Relaxed surfaces of CaNi2Fe3 (P6/mmm)

Miller indices refer to the conventional cell with roughly a = 5.0 Å, c = 4.0 Å. A slab's termination, or an adsorbate's site, needn't be the most stable one. Unless it was free, the lattice is the bulk crystal's, which may come from another functional.

A (11-21) slab (10 Ca, 30 Fe and 20 Ni atoms, net moment 99 μB), relaxed in r2SCAN:
60
Lattice="6.4402 0 0 -0.9049 12.8487 0 0 0 25.7041" pbc="T T F"
Fe -0.529 12.479 7.575
Ca 4.435 1.748 8.249
Ca 4.098 8.249 8.395
Fe 1.139 1.752 8.616
Fe 4.18 5.001 8.598
Fe 0.866 8.345 8.604
Fe 3.801 11.526 8.614
Ni -0.071 3.875 8.796
Ni 2.068 6.242 8.835
Ni -0.394 10.507 8.782
Ni 1.483 12.467 8.799
Fe 2.232 3.879 9.53
Fe 1.865 10.265 9.657
Ni 2.627 1.672 10.485
Ni 4.476 3.639 10.506
Ni 4.087 10.134 10.558
Fe 0.298 2.663 10.743
Ca 0.029 5.925 10.661
Fe 3.341 5.896 10.722
Ni 2.068 8.032 10.717
Fe -0.146 9.147 10.705
Ca -0.464 12.41 10.801
Fe 2.86 12.358 10.756
Fe 4.653 1.636 11.742
Fe 4.268 8.052 11.717
Ni 0.057 7.858 12.703
Fe 2.604 0.587 12.821
Ni 4.602 5.939 12.802
Ni 0.295 1.503 12.902
Ca 2.448 3.721 12.852
Fe 5.668 3.721 12.852
Fe 2.293 6.855 12.883
Ca 1.996 10.145 12.852
Fe 5.216 10.145 12.852
Ni 3.935 12.432 13.001
Fe 0.244 5.805 13.962
Fe -0.276 12.238 13.987
Fe 1.132 7.932 14.948
Ca 4.456 7.88 14.903
Fe 1.556 1.545 14.982
Ca 4.868 1.516 15.043
Fe 4.599 4.778 14.961
Fe 4.138 11.143 14.999
Ni 1.924 12.258 14.987
Ni -0.095 10.156 15.147
Ni 0.42 3.803 15.198
Ni 2.27 5.769 15.22
Fe 2.127 10.025 16.047
Fe 2.665 3.562 16.174
Ni 2.828 1.199 16.869
Ni 4.968 3.566 16.908
Ni 2.509 7.823 16.905
Ni 4.385 9.783 16.922
Fe 0.717 2.44 17.106
Fe 3.758 5.689 17.088
Fe 0.191 8.764 17.091
Fe 3.125 11.945 17.1
Ca -0.106 12.04 17.309
Ca 0.462 5.693 17.455
Fe 4.521 7.811 18.129

A (10-10) slab (3 Ca, 9 Fe and 6 Ni atoms, net moment 29.8 μB), relaxed in r2SCAN with the first 6 atoms held:
18
Lattice="3.9709 0 0 0 5.0704 0 0 0 26.7295" pbc="T T F"
Fe 1.985 0 11.901
Ca 0 2.535 11.901
Ni 0 0 13.365
Fe 1.985 1.268 14.097
Fe 1.985 3.803 14.097
Ni 0 2.535 14.828
Ca 0 0 7.479
Fe 1.985 2.535 7.692
Ni 0 2.535 9.018
Fe 1.985 1.242 9.676
Fe 1.985 3.829 9.676
Ni 0 0 10.4
Ca 0 0 16.285
Fe 1.985 2.535 16.346
Ni 0 2.535 17.927
Fe 1.985 1.242 18.48
Fe 1.985 3.828 18.48
Ni 0 0 18.95

A (20-21) slab (12 Ca, 36 Fe and 24 Ni atoms, net moment 118.8 μB), relaxed in r2SCAN:
72
Lattice="9.4224 0 0 -2.7285 9.7668 0 0 0 26.5484" pbc="T T F"
Ca -2.644 9.753 7.434
Fe 5.841 2.868 8.437
Fe 1.058 2.895 8.524
Ni 3.481 3.523 8.486
Fe 5.154 5.366 8.472
Fe -0.305 7.754 8.523
Ni 2.076 8.402 8.53
Fe 6.5 0.438 8.569
Fe 4.422 7.777 8.562
Ni 8.134 2.241 8.91
Ni 6.751 7.152 8.915
Ca 3.48 0.889 9.36
Ca 2.113 5.765 9.363
Ni 7.013 4.519 9.702
Ni 5.585 9.403 9.869
Fe 0.463 1.387 10.313
Fe -0.92 6.252 10.339
Fe -0.167 3.887 10.401
Fe 4.623 3.893 10.441
Fe -1.537 8.763 10.361
Fe 3.17 8.745 10.519
Ni 2.204 3.053 10.635
Ni 0.79 7.922 10.673
Ca 6.794 1.873 11.318
Ca 5.419 6.759 11.325
Ni 1.932 0.654 12.09
Ni 0.562 5.534 12.126
Fe 7.61 4.749 12.209
Fe 6.28 9.626 12.25
Fe 3.696 2.335 12.324
Fe 2.924 4.749 12.27
Fe 1.542 9.627 12.298
Fe 2.312 7.203 12.358
Ni 5.237 4.145 12.804
Ni 3.866 9.021 12.823
Ca 0.632 2.806 13.269
Ca -0.759 7.688 13.279
Ni 5.429 1.472 13.726
Ni 4.058 6.348 13.744
Fe 6.983 3.291 14.19
Fe 5.599 8.158 14.224
Fe 3.015 0.867 14.299
Fe 7.753 0.867 14.251
Fe 1.686 5.745 14.339
Fe 6.371 5.745 14.278
Ni -0.689 4.96 14.423
Ni 0.669 0.072 14.459
Ca 3.876 3.735 15.223
Ca 2.501 8.62 15.23
Ni 8.505 2.571 15.875
Ni 7.091 7.441 15.914
Fe 6.125 1.748 16.03
Fe 0.04 6.607 16.147
Fe 4.672 6.601 16.107
Fe 1.41 1.731 16.187
Fe 0.793 4.242 16.209
Fe -0.59 9.106 16.235
Ni 3.71 1.09 16.679
Ni 2.282 5.974 16.846
Ca 7.182 4.728 17.186
Ca 5.815 9.604 17.188
Ni 2.544 3.341 17.633
Ni 1.161 8.253 17.639
Fe 5.524 0.289 17.979
Ni 7.219 2.091 18.018
Fe 0.177 2.739 18.025
Fe 4.873 2.717 17.987
Fe -1.185 7.599 18.025
Fe 4.141 5.128 18.076
Ni 5.815 6.971 18.062
Fe 3.454 7.626 18.111
Ca 2.517 0.74 19.115

A (11-20) slab (5 Ca, 15 Fe and 10 Ni atoms, net moment 49.4 μB), relaxed in r2SCAN:
30
Lattice="3.9709 0 0 0 8.7821 0 0 0 27.6959" pbc="T T F"
Fe 1.985 6.44 7.641
Ca 0 0.073 8.644
Fe 1.985 4.314 8.801
Ni 0 5.777 8.828
Ni 0 3.047 9.073
Fe 1.985 6.629 9.975
Fe 1.985 2.188 10.073
Ni 0 7.342 11.233
Fe 1.985 0.007 11.273
Ni 0 1.452 11.286
Ca 0 4.413 11.38
Fe 1.985 2.19 12.584
Fe 1.985 6.623 12.577
Ni 0 2.887 13.848
Fe 1.985 4.402 13.848
Ni 0 5.893 13.848
Ca 0 8.775 13.848
Fe 1.985 2.19 15.112
Fe 1.985 6.623 15.119
Ca 0 4.413 16.316
Fe 1.985 0.007 16.423
Ni 0 1.452 16.41
Ni 0 7.342 16.463
Fe 1.985 2.188 17.623
Fe 1.985 6.629 17.721
Ni 0 3.047 18.623
Fe 1.985 4.314 18.894
Ni 0 5.777 18.868
Ca 0 0.073 19.052
Fe 1.985 6.44 20.055

A (10-11) slab (8 Ca, 24 Fe and 16 Ni atoms, net moment 78.9 μB), relaxed in r2SCAN with the first 20 atoms held:
48
Lattice="6.4402 0 0 2.4484 9.322 0 0 0 26.8009" pbc="T T F"
Ni 0.452 0.194 11.437
Ni 4.897 4.855 11.437
Fe 1.677 2.097 12.419
Ca 4.897 2.097 12.419
Fe 7.119 4.427 12.419
Ca 2.901 6.758 12.419
Fe 6.121 6.758 12.419
Fe 5.123 9.088 12.419
Ni 2.901 4 13.4
Ni 7.345 8.661 13.4
Fe 0.679 0.291 13.891
Fe 5.123 4.952 13.891
Ni 2.901 1.242 14.382
Ni 7.345 5.903 14.382
Fe 5.123 0.815 15.364
Ca 0.905 3.145 15.364
Fe 4.125 3.145 15.364
Fe 3.127 5.476 15.364
Fe 2.129 7.806 15.364
Ca 5.349 7.806 15.364
Ni 2.352 6.523 7.817
Fe 6.614 2.895 8.132
Fe 4.656 7.429 8.062
Ni 2.319 3.973 8.667
Ni 6.875 8.256 8.672
Ca 2.48 1.075 9.258
Fe 5.666 1.023 9.39
Fe 4.636 3.396 9.418
Fe 3.719 5.712 9.495
Fe 2.701 8.1 9.463
Ca 6.834 5.686 9.568
Ni 6.878 2.886 10.448
Ni 4.907 7.719 10.428
Fe 2.669 3.876 10.967
Fe 7.122 8.602 10.957
Ni 0.891 0.537 16.273
Ni 5.214 4.982 16.473
Fe 7.503 5.963 16.766
Fe 3.136 1.347 16.869
Ni 5.467 2.318 17.202
Ni 3.336 6.662 17.453
Fe 4.366 8.707 18.036
Fe 1.127 1.784 18.257
Fe 6.665 4.141 18.255
Fe 5.578 6.466 18.333
Ca 7.653 8.914 18.358
Ca 3.42 3.933 18.531
Ni 7.868 6.039 18.972

A (11-21) slab (5 Ca, 15 Fe and 10 Ni atoms, net moment 49.4 μB), relaxed in r2SCAN with the first 12 atoms held:
30
Lattice="6.4402 0 0 0.4524 6.4243 0 0 0 24.6357" pbc="T T F"
Fe 2.675 2.493 10.715
Ca 0.452 0.422 11.784
Fe 3.673 0.422 11.784
Ni 4.897 2.563 11.784
Fe 0.679 3.634 11.784
Ni 2.901 4.705 11.784
Fe 5.123 4.775 12.852
Ni 4.897 0.562 13.92
Ca 2.901 2.704 13.92
Fe 6.121 2.704 13.92
Ni 0.905 4.845 13.92
Fe 3.127 5.916 13.92
Ca 2.449 2.282 7.377
Fe 5.682 2.215 7.596
Fe 2.609 5.512 7.596
Ni 4.382 0.066 7.737
Ni 0.374 4.366 7.737
Fe 0.228 0.212 8.527
Ni 2.426 0.327 9.627
Fe 4.65 1.384 9.628
Ni 0.496 2.397 9.627
Fe 1.707 4.541 9.628
Ca 4.86 4.53 9.672
Fe 0.647 0.603 14.973
Ni 2.864 0.807 15.9
Ni 1.007 2.801 15.9
Fe 5.118 1.843 16.002
Fe 2.198 4.976 16.002
Ca 5.355 4.991 16.223
Fe 3.044 2.837 17.07

A (20-21) slab (6 Ca, 18 Fe and 12 Ni atoms, net moment 59.6 μB), relaxed in r2SCAN with the first 14 atoms held:
36
Lattice="5.0704 0 0 2.5352 9.0749 0 0 0 25.9079" pbc="T T F"
Ni 2.535 2.767 10.712
Ca 5.07 6.95 11.353
Ni 5.07 2.059 11.993
Fe 1.268 4.15 12.313
Fe 3.803 4.15 12.313
Fe 2.535 8.688 12.313
Ni 2.535 6.242 12.634
Ca 2.535 1.35 13.274
Ni 5.07 5.534 13.915
Fe 5.07 3.088 14.235
Fe 3.803 7.625 14.235
Fe 6.338 7.625 14.235
Ni 5.07 0.642 14.555
Ca 2.535 4.826 15.196
Ca 2.535 9.022 7.458
Ni 2.535 4.149 8.44
Fe 2.535 1.681 8.526
Fe 3.782 6.287 8.487
Fe 6.358 6.287 8.488
Ni 5.071 8.316 8.873
Ca 5.07 3.49 9.353
Ni 2.534 7.714 10.006
Fe 1.241 0.716 10.336
Fe 3.83 0.716 10.336
Fe 2.535 5.256 10.421
Ni 5.069 8.959 15.864
Fe 5.07 6.431 16.139
Fe 1.244 1.977 16.197
Fe 3.826 1.976 16.196
Ni 5.07 3.965 16.742
Ca 2.534 8.303 17.223
Ni 2.535 3.482 17.564
Fe 2.535 1.016 18.001
Fe 3.781 5.499 18.048
Fe 6.359 5.499 18.047
Ni 5.069 7.605 18.091

A (21-32) slab (9 Ca, 27 Fe and 18 Ni atoms, net moment 89.2 μB), relaxed in r2SCAN with the first 18 atoms held:
54
Lattice="6.4402 0 0 1.5435 10.7805 0 0 0 26.0559" pbc="T T F"
Fe 4.311 9.923 11.33
Ca 7.531 9.923 11.33
Ni 1.543 1.242 11.755
Fe 5.762 2.291 11.967
Fe 3.313 7.681 11.967
Ni 3.539 3.341 12.179
Fe 2.315 5.44 12.603
Ca 5.535 5.44 12.603
Ni 1.091 7.539 13.028
Fe 1.317 3.198 13.24
Fe 5.309 8.588 13.24
Ni 3.087 9.637 13.452
Fe 0.319 0.956 13.877
Ca 3.539 0.956 13.877
Ni 5.535 3.055 14.301
Fe 3.313 4.104 14.514
Fe 7.305 9.495 14.514
Ni 1.091 5.154 14.726
Ca 3.929 1.721 7.507
Fe 0.673 1.767 7.628
Ni 5.988 3.799 8.158
Fe 3.801 4.956 8.219
Fe 7.753 10.412 8.218
Ca 3.584 8.202 8.512
Ni 1.566 5.928 8.55
Fe 6.829 8.113 8.776
Ni 5.63 10.18 9.339
Fe 1.784 0.459 9.38
Fe 5.756 5.898 9.364
Ni 5.962 1.542 9.665
Ca 1.566 3.616 10.072
Fe 4.694 3.647 10.055
Ni 3.529 5.879 10.391
Fe 3.735 1.4 10.679
Fe 1.307 6.854 10.67
Ni 5.453 7.837 10.8
Ca 3.13 7.234 15.132
Fe 6.404 7.256 15.146
Ni 5.241 9.341 15.737
Fe 2.913 10.305 15.779
Fe 5.286 5.02 15.885
Ni 5.569 0.5 16.102
Fe 4.374 2.712 16.38
Ca 1.039 2.754 16.393
Ni 3.002 4.685 16.823
Fe 0.939 5.957 17.046
Fe 3.327 0.496 17.128
Ni 5.188 7.155 17.11
Fe 3.824 9.05 17.689
Ni 1.03 0.428 17.88
Ca 7.155 8.979 18.008
Fe 3.179 6.598 18.123
Fe 5.3 1.447 18.274
Ni 3.073 2.528 18.255

A (0001) slab (3 Ca, 9 Fe and 6 Ni atoms, net moment 30.1 μB), relaxed in r2SCAN with the first 6 atoms held:
18
Lattice="5.0704 0 0 -2.5352 4.3911 0 0 0 24.9473" pbc="T T F"
Ca 0 0 11.481
Ni 2.535 1.464 11.481
Ni 0 2.927 11.481
Fe 2.535 0 13.466
Fe -1.268 2.196 13.466
Fe 1.268 2.196 13.466
Ca 0 0 7.381
Ni 2.535 1.464 7.65
Ni 0 2.927 7.65
Fe 2.535 0 9.495
Fe -1.268 2.196 9.495
Fe 1.268 2.196 9.495
Ca 0 0 15.454
Ni 2.535 1.464 15.462
Ni 0 2.927 15.462
Fe 2.535 0 17.415
Fe -1.268 2.196 17.415
Fe 1.268 2.196 17.415

A (11-22) slab (7 Ca, 21 Fe and 14 Ni atoms, net moment 69.8 μB), relaxed in r2SCAN with the first 18 atoms held:
42
Lattice="6.4402 0 0 0 8.7821 0 0 0 25.1804" pbc="T T F"
Fe 2.675 2.196 10.636
Fe 2.675 6.587 10.636
Fe 1.677 0 11.418
Ca 4.897 0 11.418
Ni 4.897 2.927 11.418
Ni 4.897 5.855 11.418
Fe 0.679 2.196 12.199
Fe 0.679 6.587 12.199
Ni 2.901 1.464 12.981
Ca 2.901 4.391 12.981
Fe 6.121 4.391 12.981
Ni 2.901 7.318 12.981
Fe 5.123 2.196 13.763
Fe 5.123 6.587 13.763
Ca 0.905 0 14.544
Fe 4.125 0 14.544
Ni 0.905 2.927 14.544
Ni 0.905 5.855 14.544
Fe 0.189 2.166 7.657
Fe 0.189 6.616 7.657
Ca 2.508 0 8.084
Fe 5.713 0 8.29
Ni 2.328 3.009 8.485
Ni 2.328 5.773 8.485
Fe 4.637 2.187 9.03
Fe 4.637 6.595 9.03
Ni 0.472 1.424 9.842
Fe 3.734 4.391 9.814
Ni 0.472 7.358 9.842
Ca 0.402 4.391 9.898
Fe 3.124 2.166 15.35
Fe 3.124 6.616 15.35
Fe 2.093 4.391 15.998
Ni 5.357 1.486 16.092
Ni 5.357 7.296 16.092
Ca 5.374 4.391 16.175
Fe 1.149 2.129 16.847
Fe 1.149 6.653 16.847
Fe 0.114 0 17.493
Ni 3.229 3.087 17.511
Ni 3.229 5.695 17.511
Ca 3.283 0 17.686

A (10-12) slab (12 Ca, 36 Fe and 24 Ni atoms, net moment 119.6 μB), relaxed in r2SCAN:
72
Lattice="9.6381 0 0 0 10.1407 0 0 0 25.8747" pbc="T T F"
Ca 0.193 0 7.609
Fe 4.872 0 7.57
Ni 8.479 2.745 8.356
Fe 2.761 3.764 8.45
Fe 2.761 6.377 8.45
Ni 8.479 7.396 8.356
Fe 3.032 1.287 8.679
Fe 3.032 8.854 8.679
Ni 7.756 5.07 8.758
Ni 6.925 0 8.86
Ca 5.724 2.726 9.153
Ca 5.724 7.415 9.153
Fe 0.92 2.503 9.335
Fe 0.92 7.638 9.335
Ni 4.686 0 9.856
Ni 4.047 5.07 10.064
Fe 8.498 1.255 10.17
Fe 8.498 8.886 10.17
Fe 8.594 3.771 10.467
Fe 8.594 6.37 10.467
Ni 2.96 2.759 10.602
Ni 2.96 7.381 10.602
Fe 6.47 5.07 10.959
Ca 1.801 0 11.12
Ca 1.555 5.07 11.233
Fe 6.6 0 11.268
Ni 0.407 2.311 11.748
Ni 0.407 7.83 11.748
Fe 4.467 1.283 11.907
Fe 4.467 8.857 11.907
Fe 4.549 3.802 12.083
Fe 4.549 6.339 12.083
Ni 8.888 0 12.258
Ni 8.384 5.07 12.494
Fe 2.454 2.544 12.937
Ca 7.273 2.452 12.937
Fe 2.454 7.597 12.937
Ca 7.273 7.689 12.937
Ni 6.162 5.07 13.38
Ni 5.659 0 13.617
Fe 0.36 3.802 13.792
Fe 0.36 6.339 13.792
Fe 0.441 1.283 13.967
Fe 0.441 8.857 13.967
Ni 4.501 2.311 14.127
Ni 4.501 7.83 14.127
Fe 7.947 0 14.607
Ca 3.353 5.07 14.642
Ca 3.107 0 14.754
Fe 8.077 5.07 14.916
Ni 1.949 2.759 15.272
Ni 1.949 7.381 15.272
Fe 5.952 3.771 15.408
Fe 5.952 6.37 15.408
Fe 6.048 1.255 15.704
Fe 6.048 8.886 15.704
Ni 0.861 5.07 15.811
Ni 0.222 0 16.018
Fe 3.988 2.503 16.539
Fe 3.988 7.638 16.539
Ca 8.823 2.726 16.722
Ca 8.823 7.415 16.722
Ni 7.621 0 17.015
Ni 6.79 5.07 17.117
Fe 1.876 1.287 17.196
Fe 1.876 8.854 17.196
Fe 2.147 3.764 17.425
Fe 2.147 6.377 17.425
Ni 6.067 2.745 17.519
Ni 6.067 7.396 17.519
Fe 0.036 0 18.305
Ca 4.715 0 18.265

A (10-11) slab (8 Ca, 24 Fe and 16 Ni atoms, net moment 79.3 μB), relaxed in r2SCAN:
48
Lattice="6.4402 0 0 2.4484 9.322 0 0 0 26.8009" pbc="T T F"
Fe 4.748 7.535 7.643
Ni 3.063 4.308 7.995
Ni 6.84 8.486 8.374
Ca 2.484 1.361 8.567
Ca 7.099 5.708 8.91
Fe 5.69 1.072 9.027
Fe 2.772 8.112 8.951
Fe 4.856 3.442 9.099
Fe 4.032 5.944 9.253
Ni 5.022 8.042 9.918
Ni 6.918 2.899 10.136
Fe 2.748 3.9 10.343
Fe 7.313 8.687 10.61
Ni 0.773 0.385 10.747
Ni 4.961 4.699 11.114
Fe 6.083 6.761 11.806
Fe 7.213 4.481 11.917
Ca 3.003 6.883 11.903
Ca 4.937 2.048 12.005
Fe 1.829 2.173 12.01
Fe 5.206 9.163 11.978
Ni 3.027 4.207 12.746
Ni 7.242 8.507 13.085
Fe 0.584 0.255 13.287
Fe 5.217 4.987 13.514
Ni 7.449 6.057 13.716
Ni 2.774 1.035 14.055
Fe 3.973 3.07 14.791
Ca 0.864 3.194 14.796
Fe 3.044 5.401 14.823
Fe 5.029 0.761 14.884
Ca 5.247 7.681 14.897
Fe 2.167 7.803 14.995
Ni 0.84 0.543 15.686
Ni 5.029 4.857 16.054
Fe 7.377 5.877 16.191
Fe 3.054 1.342 16.458
Ni 5.324 2.344 16.664
Ni 3.228 6.523 16.883
Fe 4.218 8.621 17.548
Fe 0.946 1.8 17.702
Fe 6.552 4.17 17.774
Fe 5.478 6.452 17.85
Ca 7.591 8.856 17.891
Ca 3.317 3.881 18.234
Ni 7.85 6.078 18.427
Ni 2.738 0.934 18.806
Fe 3.502 7.029 19.158
